Relaxed structures: Na2TlPO4

Films of Na2TlPO4 with (100) faces were cut to different thicknesses. Each has the bulk's composition, and bare surfaces. Indices refer to the conventional cell of the ordered crystal (I-42m). The in-plane lattice was held at the bulk's, and all atoms relaxed.

Na2TlPO4 (I-42m), relaxed in r2SCAN+D3(BJ):
{"group": "I-42m", "cell": {"a": 5.592, "c": 7.264}, "sites": [["Na", "4d", 0, 0.5, 0.25], ["O", "8i", 0.1602, 0.1602, 0.623], ["P", "2b", 0, 0, 0.5], ["Tl", "2a", 0, 0, 0]]}

The (100) surface of Na2TlPO4 (I-42m), 5.6 Å film, relaxed in HSE06:
16
Lattice="5.6204 0 0 0 7.4726 0 0 0 17.615" pbc="T T F"
Tl 2.81 3.736 6.466
O 2.481 1.247 7.046
O 3.139 6.226 7.046
P 2.81 0 7.866
Na 0.297 1.499 8.007
Na 5.324 5.974 8.007
O 4.04 0.288 8.787
O 1.23 3.448 8.828
O 4.39 4.025 8.828
O 1.58 7.184 8.787
Na 3.107 2.237 9.608
Na 2.513 5.235 9.608
P 0 3.736 9.748
O 5.291 2.49 10.569
O 0.329 4.983 10.569
Tl 0 0 11.149

The (100) surface of Na2TlPO4 (I-42m), 5.6 Å film, relaxed in PBEsol:
16
Lattice="5.6222 0 0 0 7.3088 0 0 0 17.615" pbc="T T F"
Tl 2.811 3.654 6.473
O 2.461 1.241 7
O 3.161 6.068 7
P 2.811 0 7.84
Na 0.279 1.483 7.955
Na 5.343 5.826 7.955
O 4.049 0.295 8.767
O 1.238 3.359 8.848
O 4.384 3.95 8.848
O 1.573 7.014 8.767
Na 3.09 2.172 9.66
Na 2.532 5.137 9.66
P 0 3.654 9.775
O 5.272 2.414 10.615
O 0.35 4.895 10.615
Tl 0 0 11.142

The (100) surface of Na2TlPO4 (I-42m), 5.6 Å film, relaxed in r2SCAN:
16
Lattice="5.6155 0 0 0 7.3395 0 0 0 17.615" pbc="T T F"
Tl 2.808 3.67 6.44
O 2.51 1.251 7.082
O 3.106 6.088 7.082
P 2.808 0 7.909
Na 0.27 1.484 7.992
Na 5.345 5.856 7.992
O 4.048 0.252 8.83
O 1.24 3.418 8.785
O 4.375 3.922 8.785
O 1.567 7.087 8.83
Na 3.078 2.186 9.623
Na 2.538 5.154 9.623
P 0 3.67 9.706
O 5.317 2.418 10.533
O 0.298 4.921 10.533
Tl 0 0 11.175

The (100) surface of Na2TlPO4 (I-42m), 5.6 Å film, relaxed in r2SCAN+D3(BJ):
16
Lattice="5.5897 0 0 0 7.2703 0 0 0 17.615" pbc="T T F"
Tl 2.795 3.635 6.409
O 2.497 1.247 7.07
O 3.093 6.023 7.07
P 2.795 0 7.901
Na 0.258 1.477 7.979
Na 5.332 5.794 7.979
O 4.033 0.248 8.824
O 1.238 3.387 8.791
O 4.352 3.883 8.791
O 1.557 7.023 8.824
Na 3.053 2.158 9.636
Na 2.537 5.112 9.636
P 0 3.635 9.714
O 5.292 2.388 10.545
O 0.298 4.883 10.545
Tl 0 0 11.206

The (100) surface of Na2TlPO4 (I-42m), 8.4 Å film, relaxed in HSE06:
24
Lattice="5.6204 0 0 0 7.4726 0 0 0 20.426" pbc="T T F"
O 1.975 0.984 6.622
O 3.646 6.489 6.622
Tl 2.81 3.736 7.35
P 2.81 0 7.439
Na 0.073 1.606 7.483
Na 5.547 5.867 7.483
O 3.764 0.844 8.362
O 1.856 6.629 8.362
O 0.902 2.86 9.303
O 4.718 4.613 9.303
Tl 0 0 10.213
Na 2.81 1.821 10.213
P 0 3.736 10.213
Na 2.81 5.652 10.213
O 4.718 2.86 11.123
O 0.902 4.613 11.123
O 1.856 0.844 12.064
O 3.764 6.629 12.064
Na 5.547 1.606 12.943
Na 0.073 5.867 12.943
P 2.81 0 12.987
Tl 2.81 3.736 13.076
O 3.646 0.984 13.804
O 1.975 6.489 13.804

The (100) surface of Na2TlPO4 (I-42m), 8.4 Å film, relaxed in PBEsol:
24
Lattice="5.6222 0 0 0 7.3088 0 0 0 20.426" pbc="T T F"
O 1.986 1.003 6.601
O 3.636 6.306 6.601
P 2.811 0 7.425
Tl 2.811 3.654 7.419
Na 0.071 1.595 7.458
Na 5.551 5.714 7.458
O 3.783 0.837 8.359
O 1.839 6.472 8.359
O 0.909 2.771 9.298
O 4.713 4.537 9.298
Tl 0 0 10.213
Na 2.811 1.76 10.213
P 0 3.654 10.213
Na 2.811 5.549 10.213
O 4.713 2.771 11.128
O 0.909 4.537 11.128
O 1.839 0.837 12.067
O 3.783 6.472 12.067
P 2.811 0 13.001
Na 5.551 1.595 12.968
Tl 2.811 3.654 13.007
Na 0.071 5.714 12.968
O 3.636 1.003 13.825
O 1.986 6.306 13.825

The (100) surface of Na2TlPO4 (I-42m), 8.4 Å film, relaxed in r2SCAN:
24
Lattice="5.6155 0 0 0 7.3395 0 0 0 20.426" pbc="T T F"
O 1.925 0.942 6.627
O 3.691 6.398 6.627
P 2.808 0 7.445
Na 0.028 1.604 7.448
Tl 2.808 3.67 7.412
Na 5.587 5.736 7.448
O 3.727 0.89 8.369
O 1.888 6.45 8.369
O 0.903 2.791 9.3
O 4.713 4.548 9.3
Tl 0 0 10.213
Na 2.808 1.804 10.213
P 0 3.67 10.213
Na 2.808 5.536 10.213
O 4.713 2.791 11.126
O 0.903 4.548 11.126
O 1.888 0.89 12.057
O 3.727 6.45 12.057
P 2.808 0 12.981
Na 5.587 1.604 12.978
Tl 2.808 3.67 13.014
Na 0.028 5.736 12.978
O 3.691 0.942 13.799
O 1.925 6.398 13.799

The (100) surface of Na2TlPO4 (I-42m), 8.4 Å film, relaxed in r2SCAN+D3(BJ):
24
Lattice="5.5897 0 0 0 7.2703 0 0 0 20.426" pbc="T T F"
O 1.904 0.931 6.624
O 3.686 6.34 6.624
P 2.795 0 7.444
Na 0.019 1.601 7.445
Tl 2.795 3.635 7.409
Na 5.571 5.669 7.445
O 3.704 0.897 8.369
O 1.886 6.373 8.369
O 0.901 2.759 9.299
O 4.688 4.511 9.299
Tl 0 0 10.213
Na 2.795 1.792 10.213
P 0 3.635 10.213
Na 2.795 5.478 10.213
O 4.688 2.759 11.127
O 0.901 4.511 11.127
O 1.886 0.897 12.057
O 3.704 6.373 12.057
P 2.795 0 12.982
Na 5.571 1.601 12.981
Tl 2.795 3.635 13.017
Na 0.019 5.669 12.981
O 3.686 0.931 13.802
O 1.904 6.34 13.802

The (100) surface of Na2TlPO4 (I-42m), 11.2 Å film, relaxed in HSE06:
32
Lattice="5.6204 0 0 0 7.4726 0 0 0 23.237" pbc="T T F"
O 2.253 1.162 6.681
O 3.368 6.311 6.681
Tl 2.81 3.736 7.016
P 2.81 0 7.502
Na 0.282 1.498 7.727
Na 5.338 5.974 7.727
O 3.962 0.519 8.434
O 1.659 6.953 8.434
O 1.061 3.047 9.247
O 4.559 4.426 9.247
Na 2.905 1.83 10.064
P 0 3.736 10.143
Na 2.715 5.642 10.064
Tl 0 0 10.617
O 4.916 2.689 11.042
O 0.705 4.783 11.042
O 2.106 1.047 12.195
O 3.515 6.426 12.195
Tl 2.81 3.736 12.62
P 2.81 0 13.094
Na 0.095 1.906 13.173
Na 5.525 5.567 13.173
O 3.871 0.689 13.99
O 1.749 6.783 13.99
O 1.152 3.217 14.803
O 4.469 4.256 14.803
Na 3.093 2.238 15.51
Na 2.528 5.235 15.51
P 0 3.736 15.735
Tl 0 0 16.221
O 5.063 2.574 16.556
O 0.558 4.898 16.556

The (100) surface of Na2TlPO4 (I-42m), 11.2 Å film, relaxed in PBEsol:
32
Lattice="5.6222 0 0 0 7.3088 0 0 0 23.237" pbc="T T F"
O 2.223 1.154 6.633
O 3.399 6.155 6.633
Tl 2.811 3.654 7.202
P 2.811 0 7.465
Na 0.255 1.496 7.653
Na 5.367 5.813 7.653
O 3.958 0.554 8.407
O 1.665 6.755 8.407
O 1.047 2.93 9.263
O 4.575 4.379 9.263
Na 2.896 1.774 10.088
Na 2.727 5.535 10.088
P 0 3.654 10.169
Tl 0 0 10.539
O 4.878 2.625 11.073
O 0.744 4.684 11.073
O 2.067 1.03 12.164
O 3.555 6.279 12.164
Tl 2.811 3.654 12.699
P 2.811 0 13.068
Na 0.084 1.88 13.149
Na 5.538 5.429 13.149
O 3.858 0.724 13.974
O 1.764 6.585 13.974
O 1.147 3.101 14.83
O 4.476 4.208 14.83
Na 3.066 2.158 15.584
Na 2.556 5.151 15.584
P 0 3.654 15.772
Tl 0 0 16.035
O 5.034 2.501 16.604
O 0.588 4.808 16.604

The (100) surface of Na2TlPO4 (I-42m), 11.2 Å film, relaxed in r2SCAN:
32
Lattice="5.6155 0 0 0 7.3395 0 0 0 23.237" pbc="T T F"
O 2.215 1.143 6.652
O 3.401 6.196 6.652
Tl 2.808 3.67 7.151
P 2.808 0 7.478
Na 0.259 1.495 7.68
Na 5.356 5.844 7.68
O 3.946 0.556 8.414
O 1.669 6.783 8.414
O 1.051 2.96 9.27
O 4.565 4.38 9.27
Na 2.899 1.791 10.087
Na 2.717 5.548 10.087
P 0 3.67 10.17
Tl 0 0 10.561
O 4.889 2.636 11.069
O 0.726 4.703 11.069
O 2.081 1.034 12.168
O 3.534 6.306 12.168
Tl 2.808 3.67 12.676
P 2.808 0 13.067
Na 0.091 1.878 13.15
Na 5.525 5.461 13.15
O 3.858 0.71 13.967
O 1.757 6.63 13.967
O 1.138 3.113 14.823
O 4.477 4.226 14.823
Na 3.067 2.175 15.557
Na 2.549 5.165 15.557
P 0 3.67 15.759
Tl 0 0 16.086
O 5.023 2.527 16.585
O 0.593 4.813 16.585

The (100) surface of Na2TlPO4 (I-42m), 11.2 Å film, relaxed in r2SCAN+D3(BJ):
32
Lattice="5.5897 0 0 0 7.2703 0 0 0 23.237" pbc="T T F"
O 2.18 1.129 6.641
O 3.409 6.142 6.641
Tl 2.795 3.635 7.174
P 2.795 0 7.469
Na 0.245 1.496 7.673
Na 5.345 5.774 7.673
O 3.919 0.58 8.407
O 1.671 6.691 8.407
O 1.044 2.92 9.284
O 4.545 4.35 9.284
Na 2.885 1.777 10.096
Na 2.705 5.493 10.096
P 0 3.635 10.184
Tl 0 0 10.542
O 4.856 2.609 11.083
O 0.734 4.661 11.083
O 2.061 1.026 12.154
O 3.529 6.245 12.154
Tl 2.795 3.635 12.695
P 2.795 0 13.053
Na 0.09 1.858 13.141
Na 5.5 5.412 13.141
O 3.839 0.715 13.953
O 1.751 6.555 13.953
O 1.124 3.056 14.83
O 4.466 4.215 14.83
Na 3.039 2.139 15.564
Na 2.55 5.131 15.564
P 0 3.635 15.768
Tl 0 0 16.063
O 4.975 2.507 16.596
O 0.614 4.764 16.596

The (100) surface of Na2TlPO4 (I-42m), 14.1 Å film, relaxed in HSE06:
40
Lattice="5.6204 0 0 0 7.4726 0 0 0 26.0481" pbc="T T F"
O 2.197 1.135 6.611
O 3.424 6.337 6.611
Tl 2.81 3.736 7.093
P 2.81 0 7.433
Na 0.244 1.503 7.619
Na 5.377 5.969 7.619
O 3.925 0.594 8.363
O 1.695 6.878 8.363
O 0.973 2.93 9.252
O 4.647 4.542 9.252
Na 2.855 1.829 10.11
P 0 3.736 10.149
Na 2.766 5.644 10.11
Tl 0 0 10.441
O 4.79 2.787 11.052
O 0.831 4.685 11.052
O 1.93 0.913 12.136
O 3.691 6.56 12.136
P 2.81 0 13.024
Na 0 1.917 13.024
Tl 2.81 3.736 13.024
Na 0 5.555 13.024
O 3.691 0.913 13.912
O 1.93 6.56 13.912
O 0.831 2.787 14.996
O 4.79 4.685 14.996
Tl 0 0 15.607
Na 2.766 1.829 15.938
P 0 3.736 15.899
Na 2.855 5.644 15.938
O 4.647 2.93 16.796
O 0.973 4.542 16.796
O 1.695 0.594 17.685
O 3.925 6.878 17.685
Na 5.377 1.503 18.429
Na 0.244 5.969 18.429
P 2.81 0 18.615
Tl 2.81 3.736 18.955
O 3.424 1.135 19.437
O 2.197 6.337 19.437

The (100) surface of Na2TlPO4 (I-42m), 14.1 Å film, relaxed in PBEsol:
40
Lattice="5.6222 0 0 0 7.3088 0 0 0 26.0481" pbc="T T F"
O 2.158 1.12 6.597
O 3.464 6.189 6.597
Tl 2.811 3.654 7.275
P 2.811 0 7.428
Na 0.199 1.519 7.553
Na 5.423 5.79 7.553
O 3.912 0.642 8.368
O 1.711 6.667 8.368
O 0.971 2.833 9.257
O 4.651 4.476 9.257
Na 2.847 1.774 10.14
Na 2.775 5.535 10.14
P 0 3.654 10.164
Tl 0 0 10.384
O 4.773 2.709 11.071
O 0.849 4.6 11.071
O 1.922 0.915 12.127
O 3.7 6.394 12.127
P 2.811 0 13.024
Na 0 1.855 13.024
Tl 2.811 3.654 13.024
Na 0 5.454 13.024
O 3.7 0.915 13.921
O 1.922 6.394 13.921
O 0.849 2.709 14.977
O 4.773 4.6 14.977
Tl 0 0 15.664
Na 2.775 1.774 15.908
P 0 3.654 15.884
Na 2.847 5.535 15.908
O 4.651 2.833 16.791
O 0.971 4.476 16.791
O 1.711 0.642 17.68
O 3.912 6.667 17.68
Na 5.423 1.519 18.495
Na 0.199 5.79 18.495
P 2.811 0 18.62
Tl 2.811 3.654 18.773
O 3.464 1.12 19.451
O 2.158 6.189 19.451

The (100) surface of Na2TlPO4 (I-42m), 14.1 Å film, relaxed in r2SCAN:
40
Lattice="5.6155 0 0 0 7.3395 0 0 0 26.0481" pbc="T T F"
O 2.131 1.098 6.615
O 3.484 6.242 6.615
Tl 2.808 3.67 7.251
P 2.808 0 7.441
Na 0.185 1.527 7.562
Na 5.43 5.813 7.562
O 3.886 0.667 8.375
O 1.729 6.673 8.375
O 0.964 2.849 9.264
O 4.652 4.49 9.264
Na 2.84 1.788 10.149
Na 2.775 5.552 10.149
P 0 3.67 10.166
Tl 0 0 10.387
O 4.772 2.729 11.068
O 0.844 4.61 11.068
O 1.924 0.912 12.133
O 3.692 6.428 12.133
P 2.808 0 13.024
Na 0 1.863 13.024
Tl 2.808 3.67 13.024
Na 0 5.476 13.024
O 3.692 0.912 13.915
O 1.924 6.428 13.915
O 0.844 2.729 14.98
O 4.772 4.61 14.98
Tl 0 0 15.661
Na 2.775 1.788 15.899
P 0 3.67 15.882
Na 2.84 5.552 15.899
O 4.652 2.849 16.784
O 0.964 4.49 16.784
O 1.729 0.667 17.673
O 3.886 6.673 17.673
Na 5.43 1.527 18.486
Na 0.185 5.813 18.486
P 2.808 0 18.607
Tl 2.808 3.67 18.797
O 3.484 1.098 19.433
O 2.131 6.242 19.433

The (100) surface of Na2TlPO4 (I-42m), 14.1 Å film, relaxed in r2SCAN+D3(BJ):
40
Lattice="5.5897 0 0 0 7.2703 0 0 0 26.0481" pbc="T T F"
O 2.055 1.052 6.633
O 3.535 6.218 6.633
Tl 2.795 3.635 7.306
P 2.795 0 7.46
Na 0.129 1.554 7.538
Na 5.461 5.716 7.538
O 3.825 0.738 8.393
O 1.764 6.532 8.393
O 0.956 2.809 9.274
O 4.634 4.461 9.274
Na 2.817 1.781 10.183
P 0 3.635 10.179
Na 2.773 5.489 10.183
Tl 0 0 10.354
O 4.741 2.703 11.081
O 0.849 4.568 11.081
O 1.909 0.908 12.134
O 3.681 6.362 12.134
P 2.795 0 13.024
Na 0 1.837 13.024
Tl 2.795 3.635 13.024
Na 0 5.433 13.024
O 3.681 0.908 13.914
O 1.909 6.362 13.914
O 0.849 2.703 14.967
O 4.741 4.568 14.967
Tl 0 0 15.694
Na 2.773 1.781 15.865
P 0 3.635 15.869
Na 2.817 5.489 15.865
O 4.634 2.809 16.774
O 0.956 4.461 16.774
O 1.764 0.738 17.655
O 3.825 6.532 17.655
Na 5.461 1.554 18.51
Na 0.129 5.716 18.51
P 2.795 0 18.588
Tl 2.795 3.635 18.742
O 3.535 1.052 19.415
O 2.055 6.218 19.415
